Relaxed point defects in NbSeTeI2 (P1)

Each is one defect in a periodic cell, named by the atoms that it adds and removes. Nearby atoms may have rearranged, and its site needn't be the most stable one. Unless it was free, the lattice is the bulk crystal's, which may come from another functional.

One interstitial H atom (HI20Nb10Se10Te10, charge +1), loosely relaxed in r2SCAN+rVV10:
51
Lattice="7.9604 -4.4997 7.202 -0.0171 -12.3848 0.0282 10.146 -1.6891 -7.0701" pbc="T T T"
I 8.826 -10.424 -5.39
I 8.784 -5.31 -5.381
Se 10.072 -14.077 -4.86
Te 7.449 -12.403 -2.52
Te 3.654 -6.225 -2.39
Te 14.52 -12.409 -2.294
Te 10.894 -6.213 -2.331
I 4.963 -9.866 -1.558
I 4.981 -2.515 -1.592
I 15.819 -16.021 -1.491
I 12.175 -14.923 -1.505
I 12.177 -9.851 -1.508
I 8.574 -8.741 -1.515
I 15.832 -8.745 -1.513
I 8.584 -3.635 -1.528
Te 2.208 -12.391 -0.855
Te 5.828 -6.195 -0.872
Te 16.694 -12.385 -0.77
Te 13.075 -6.196 -0.817
Te 9.396 -12.389 -0.705
H 6.548 -12.395 -0.581
Nb -0.007 -10.888 0.024
Nb 3.616 -7.699 0.046
Nb 3.612 -4.692 0.026
Nb 0.014 -1.516 0.009
Nb 7.182 -13.966 0.093
Nb 14.483 -13.887 0.142
Nb 14.484 -10.882 0.125
Nb 7.182 -10.806 0.084
Nb 10.876 -7.695 0.112
Nb 10.875 -4.696 0.1
Se 1.649 -6.188 0.938
Se 12.516 -12.375 1.038
Se 8.9 -6.189 1.012
Se 16.146 -6.192 1.023
Se 5.164 -12.379 1.21
I 2.256 -9.811 1.728
I 5.928 -8.727 1.735
I 5.903 -3.645 1.725
I 2.303 -2.566 1.709
I 13.109 -16.006 1.832
I 9.52 -14.919 1.784
I 9.491 -9.833 1.79
I 13.151 -8.741 1.782
Se 7.219 -12.385 2.215
Se 3.553 -6.187 2.222
Se 14.424 -12.374 2.316
Se 10.811 -6.188 2.288
Te 8.021 -4.53 4.782
I 9.305 -13.246 5.603
I 9.305 -8.15 5.589

One interstitial H atom (HI20Nb10Se10Te10, charge -1), loosely relaxed in r2SCAN+rVV10:
51
Lattice="7.9604 -4.4997 7.202 -0.0171 -12.3848 0.0282 10.146 -1.6891 -7.0701" pbc="T T T"
I 8.845 -10.443 -5.383
I 8.806 -5.321 -5.407
Se 10.134 -14.082 -4.86
Te 3.698 -6.222 -2.388
Te 10.908 -6.217 -2.357
Te 7.278 -12.418 -2.312
Te 14.559 -12.435 -2.323
I 4.989 -2.649 -1.654
I 4.971 -9.748 -1.644
I 15.852 -16.039 -1.477
I 12.22 -14.924 -1.521
I 12.215 -9.857 -1.544
I 8.59 -8.754 -1.549
I 15.862 -8.743 -1.512
I 8.596 -3.627 -1.546
Te 2.315 -12.394 -0.915
Te 16.725 -12.39 -0.794
Te 5.85 -6.196 -0.831
Te 13.098 -6.189 -0.85
Te 9.399 -12.385 -0.7
Nb 0.064 -10.903 0.021
Nb 3.639 -7.7 0.049
Nb 3.629 -4.7 0.028
Nb 0.081 -1.505 -0.001
Nb 14.521 -13.898 0.124
Nb 7.133 -10.94 0.129
Nb 14.506 -10.895 0.096
Nb 10.886 -7.695 0.075
Nb 10.883 -4.696 0.067
Nb 7.143 -13.842 0.153
Se 5.093 -12.383 0.768
Se 1.645 -6.194 0.917
Se 12.537 -12.393 1.01
Se 8.918 -6.189 0.973
Se 16.207 -6.193 1.027
I 2.274 -9.811 1.727
I 2.318 -2.566 1.688
I 13.158 -16.028 1.788
I 9.572 -15.033 1.785
I 9.538 -9.702 1.77
I 5.894 -8.738 1.765
I 13.203 -8.74 1.752
I 5.859 -3.635 1.764
Se 3.535 -6.189 2.222
Se 14.445 -12.378 2.293
Se 10.827 -6.193 2.252
Se 7.415 -12.371 2.382
H 8.892 -12.359 2.705
Te 8.038 -4.531 4.789
I 9.327 -13.252 5.621
I 9.317 -8.151 5.576

One interstitial H atom (HI20Nb10Se10Te10, atomic moments summing to 0.8 μB), loosely relaxed in r2SCAN+rVV10:
51
Lattice="7.9604 -4.4997 7.202 -0.0171 -12.3848 0.0282 10.146 -1.6891 -7.0701" pbc="T T T"
I 8.837 -10.451 -5.376
I 8.804 -5.318 -5.405
Se 10.123 -14.081 -4.862
Te 3.682 -6.222 -2.393
Te 10.9 -6.217 -2.363
Te 7.29 -12.411 -2.263
Te 14.557 -12.433 -2.324
I 4.98 -9.758 -1.624
I 5.003 -2.635 -1.634
I 15.842 -16.036 -1.486
I 12.203 -14.916 -1.519
I 12.196 -9.87 -1.538
I 8.58 -8.759 -1.535
I 15.851 -8.752 -1.512
I 8.582 -3.627 -1.536
Te 2.279 -12.393 -0.934
Te 13.096 -6.194 -0.864
Te 16.721 -12.391 -0.789
Te 5.845 -6.192 -0.85
Te 9.398 -12.387 -0.637
Nb 0.047 -10.902 0.019
Nb 3.628 -7.695 0.046
Nb 3.616 -4.7 0.026
Nb 0.066 -1.508 -0.001
Nb 14.517 -13.899 0.121
Nb 14.504 -10.895 0.098
Nb 10.895 -7.694 0.076
Nb 10.891 -4.7 0.066
Nb 7.174 -13.932 0.179
Nb 7.161 -10.845 0.156
Se 5.158 -12.379 0.687
Se 1.64 -6.193 0.924
Se 12.539 -12.392 1.019
Se 8.922 -6.189 0.973
Se 16.195 -6.194 1.026
I 2.287 -9.819 1.716
I 5.878 -3.65 1.74
I 2.333 -2.554 1.686
I 13.153 -16.029 1.788
I 9.571 -15.034 1.793
I 9.532 -9.702 1.78
I 5.92 -8.719 1.751
I 13.193 -8.74 1.758
Se 3.533 -6.187 2.224
Se 14.452 -12.383 2.294
Se 10.832 -6.192 2.251
Se 7.434 -12.372 2.36
H 8.915 -12.364 2.661
Te 8.011 -4.533 4.785
I 9.327 -13.254 5.616
I 9.316 -8.151 5.575
